Relaxed surfaces of Na3PtAu2Sn3 (P-62m)

Miller indices refer to the conventional cell with roughly a = 7.6 Å, c = 4.0 Å. A slab's termination, or an adsorbate's site, needn't be the most stable one. Unless it was free, the lattice is the bulk crystal's, which may come from another functional.

A (10-10) slab (4 Au, 6 Na, 2 Pt and 6 Sn atoms), relaxed in r2SCAN:
18
Lattice="4.0556 0 0 0 7.4894 0 0 0 26.5628" pbc="T T F"
Na 0 5.392 7.447
Au 2.028 0.091 8.201
Sn 2.028 2.831 8.351
Na 0 0.696 10.147
Pt 0 3.703 10.054
Sn 2.028 5.575 10.088
Sn 2.028 2.738 11.65
Au 2.028 7.454 12.237
Na 0 5.22 12.677
Na 0 1.475 13.886
Au 2.028 3.71 14.326
Sn 2.028 6.483 14.913
Na 0 4.441 16.416
Sn 2.028 1.83 16.475
Pt 0 7.448 16.508
Sn 2.028 6.576 18.212
Au 2.028 3.836 18.362
Na 0 1.648 19.116

A (11-21) slab (8 Au, 12 Na, 4 Pt and 12 Sn atoms), relaxed in r2SCAN with the first 18 atoms held:
36
Lattice="8.517 0 0 -1.3617 8.4074 0 0 0 24.4494" pbc="T T F"
Au 6.19 0.601 10.161
Au -0.396 6.206 10.161
Na 6.531 3.619 10.422
Na 2.528 7.026 10.422
Sn 3.732 1.847 10.859
Sn 1.227 3.979 10.859
Na 0.597 0.701 11.015
Pt 3.862 4.538 11.537
Sn 5.663 6.654 11.517
Au 2.897 0.068 12.913
Au -0.396 2.87 12.913
Na 5.821 0.887 13.173
Na -0.055 5.888 13.173
Sn 5.663 4.116 13.61
Sn 3.158 6.248 13.61
Na 2.528 2.97 13.767
Sn 0.439 0.516 14.268
Pt 5.794 6.807 14.288
Na 4.407 1.115 7.493
Na 0.396 4.529 7.493
Au 6.044 3.536 7.659
Au 2.524 6.532 7.659
Sn 7.834 1.526 8.074
Na 5.679 6.673 8.085
Sn 0.254 7.977 8.074
Sn 3.608 4.239 8.702
Pt 1.841 2.163 8.89
Au 4.823 2.347 15.725
Au 1.546 5.136 15.725
Na 7.707 3.298 16.191
Na 2.023 8.135 16.191
Sn 6.619 0.191 16.41
Sn -0.87 6.564 16.41
Na 4.503 5.29 16.647
Pt 0.706 0.829 16.821
Sn 2.383 2.8 16.982

A (10-11) slab (8 Au, 12 Na, 4 Pt and 12 Sn atoms), relaxed in r2SCAN with the first 14 atoms held:
36
Lattice="7.4894 0 0 3.7447 7.6496 0 0 0 28.249" pbc="T T F"
Sn 0.95 1.831 11.721
Au 3.745 1.392 11.995
Na 3.035 4.3 12.568
Pt 7.489 4.3 12.568
Au 3.745 7.209 13.141
Sn 8.439 6.77 13.415
Na 5.972 2.072 13.962
Sn 5.59 5.375 14.287
Na 2.227 1.03 14.613
Sn 8.439 3.981 15.16
Au 3.745 3.542 15.434
Pt 7.489 6.451 16.007
Na 10.524 6.451 16.007
Au 7.489 1.709 16.58
Sn 5.812 0.524 7.552
Na 6.046 4.12 7.59
Sn 4.656 7.158 8.252
Au 7.387 6.772 8.512
Na 2.964 2.023 8.928
Pt 7.402 1.927 9.23
Au 3.713 4.931 9.626
Sn 8.398 4.451 9.874
Na 9.647 7.382 10.604
Sn 5.577 3.189 10.829
Na 5.974 6.504 11.162
Sn 4.744 1.276 16.706
Na 5.928 4.217 17.272
Sn 5.548 7.475 17.751
Na 2.121 3.112 18.144
Sn 8.535 6.081 18.632
Au 3.804 5.551 18.909
Pt 3.849 0.885 19.153
Na 6.826 0.926 19.56
Au 7.136 3.985 19.79
Sn 4.566 3.182 20.195
Na 6.092 6.485 20.847

A (20-21) slab (10 Au, 15 Na, 5 Pt and 15 Sn atoms), relaxed in r2SCAN with the first 16 atoms held:
45
Lattice="7.4894 0 0 3.7447 10.3856 0 0 0 26.6977" pbc="T T F"
Sn 8.439 3.724 11.227
Na 3.035 6.335 11.209
Pt 7.489 6.335 11.209
Sn 8.439 8.946 11.191
Au 3.745 3.401 11.631
Na 2.227 0.758 11.689
Sn 5.59 7.919 12.476
Au 7.489 2.051 13.32
Na 5.972 4.693 13.262
Sn 4.694 1.728 13.724
Pt 7.489 9.502 13.742
Na 10.524 9.502 13.742
Sn 8.439 6.891 13.76
Na 2.227 3.926 14.222
Au 3.745 6.568 14.164
Sn 1.845 0.701 15.008
Sn 5.8 1.236 7.646
Na 9.711 8.453 8.084
Na 2.939 2.939 8.293
Au 3.546 5.791 8.485
Sn 8.284 5.508 8.638
Sn 0.92 0.4 8.662
Pt 7.441 2.944 8.871
Au 3.672 0.14 9.043
Na 5.909 7.824 8.985
Sn 5.582 4.675 9.889
Na 5.918 1.448 10.84
Au 3.749 9.207 10.775
Na 5.927 7.844 15.732
Au 7.545 5.24 15.866
Sn 4.805 4.835 16.128
Na 6.806 2.279 16.2
Pt 3.698 2.318 16.264
Sn 8.489 10.167 16.277
Na 9.634 7.186 16.838
Au 3.781 9.728 16.787
Sn 1.88 3.979 17.624
Au 7.167 8.686 18.173
Na 2.051 0.831 18.545
Pt 3.939 5.508 18.492
Sn 4.614 8.014 18.836
Au 7.279 2.79 18.937
Sn 4.546 2.92 18.891
Na 6.904 5.732 19.058
Na 9.657 10.314 19.347

A (11-20) slab (6 Au, 9 Na, 3 Pt and 9 Sn atoms), relaxed in r2SCAN with the first 9 atoms held:
27
Lattice="4.0556 0 0 0 12.972 0 0 0 25.1584" pbc="T T F"
Sn 2.028 6.486 11.155
Na 0 3.858 11.537
Na 0 9.114 11.537
Na 0 0 12.344
Au 2.028 2.162 13.054
Pt 0 6.486 13.054
Au 2.028 10.81 13.054
Sn 2.028 4.841 14.004
Sn 2.028 8.131 14.004
Sn 2.028 0 7.505
Na 0 2.659 7.779
Na 0 10.313 7.779
Na 0 6.486 8.585
Pt 0 0 9.367
Au 2.028 4.282 9.45
Au 2.028 8.69 9.45
Sn 2.028 1.63 10.226
Sn 2.028 11.342 10.226
Sn 2.028 0 14.905
Na 0 2.572 15.21
Na 0 10.4 15.21
Na 0 6.486 16.322
Au 2.028 4.095 16.628
Au 2.028 8.877 16.628
Pt 0 0 16.758
Sn 2.028 1.582 17.735
Sn 2.028 11.39 17.735

A (21-30) slab (10 Au, 15 Na, 5 Pt and 15 Sn atoms), relaxed in r2SCAN with the first 18 atoms held:
45
Lattice="4.0556 0 0 0 19.8151 0 0 0 27.8562" pbc="T T F"
Pt 0 1.415 11.848
Na 0 10.786 12.313
Sn 2.028 8.133 12.435
Na 0 14.727 12.377
Sn 2.028 3.21 12.47
Au 2.028 16.984 12.666
Sn 2.028 19.795 13.092
Na 0 5.624 13.306
Au 2.028 12.738 13.483
Pt 0 8.492 14.3
Na 0 1.989 14.829
Na 0 17.863 14.764
Sn 2.028 10.287 14.922
Sn 2.028 15.21 14.886
Au 2.028 4.246 15.117
Sn 2.028 7.056 15.543
Na 0 12.701 15.758
Au 2.028 0 15.934
Na 0 16.648 7.514
Sn 2.028 13.859 7.639
Na 0 11.291 8.408
Au 2.028 18.466 8.896
Pt 0 14.227 9.455
Na 0 3.758 9.82
Na 0 7.648 9.943
Sn 2.028 1.171 9.961
Sn 2.028 15.963 10.021
Au 2.028 9.985 10.364
Sn 2.028 12.728 10.568
Na 0 18.387 10.954
Au 2.028 5.646 11.196
Pt 0 15.567 16.729
Na 0 5.057 17.172
Sn 2.028 2.481 17.35
Sn 2.028 17.351 17.314
Au 2.028 11.505 17.383
Na 0 9.09 17.5
Sn 2.028 14.181 18.018
Na 0 0.007 18.116
Au 2.028 6.814 18.272
Pt 0 2.828 19.178
Na 0 16.283 19.765
Au 2.028 18.582 19.779
Sn 2.028 4.572 19.876
Sn 2.028 1.452 20.42

A (30-31) slab (12 Au, 18 Na, 6 Pt and 18 Sn atoms), relaxed in r2SCAN with the first 21 atoms held:
54
Lattice="7.4894 0 0 3.7447 13.7877 0 0 0 26.2671" pbc="T T F"
Sn 1.845 2.317 11.226
Au 7.489 6.913 11.226
Au 3.745 11.509 11.226
Sn 4.694 6.67 11.682
Na 9.717 8.922 11.768
Pt 3.745 4.107 12.18
Na 6.78 4.107 12.18
Na 5.972 13.079 12.591
Sn 4.694 1.543 12.677
Au 7.489 1.3 13.134
Sn 1.845 5.896 13.134
Au 7.489 10.492 13.134
Sn 4.694 10.249 13.59
Na 9.717 12.501 13.676
Pt 3.745 7.685 14.087
Na 6.78 7.685 14.087
Na 2.227 2.87 14.499
Sn 4.694 5.122 14.585
Au 3.745 0.283 15.041
Au 7.489 4.879 15.041
Sn 9.335 9.475 15.041
Sn 5.855 8.735 7.701
Au 11.028 13.326 7.767
Na 2.06 1.649 7.926
Sn 8.311 13.101 7.944
Na 2.954 10.486 7.989
Na 6.018 5.719 8.642
Pt 7.486 10.614 8.646
Sn 8.453 8.072 8.87
Au 3.72 7.881 9.272
Sn 5.58 12.438 9.29
Au 7.34 3.159 9.524
Sn 4.578 3.039 9.734
Na 2.175 5.254 9.737
Pt 3.705 0.497 10.304
Na 6.738 0.477 10.387
Na 5.937 9.464 10.814
Sn 8.504 11.777 10.843
Sn 1.012 0.002 15.381
Na 5.866 2.369 15.648
Na 6.742 11.304 15.884
Pt 3.705 11.304 15.981
Na 2.053 6.611 16.541
Sn 4.553 8.753 16.558
Au 3.396 4.087 16.761
Au 7.309 8.614 16.76
Sn 9.358 13.178 17.001
Sn 8.301 3.616 17.447
Pt 7.628 1.093 17.593
Na 5.9 5.894 17.555
Na 3.11 1.366 18.116
Na 9.496 10.142 18.334
Sn 4.583 12.389 18.378
Au 7.291 12.266 18.48
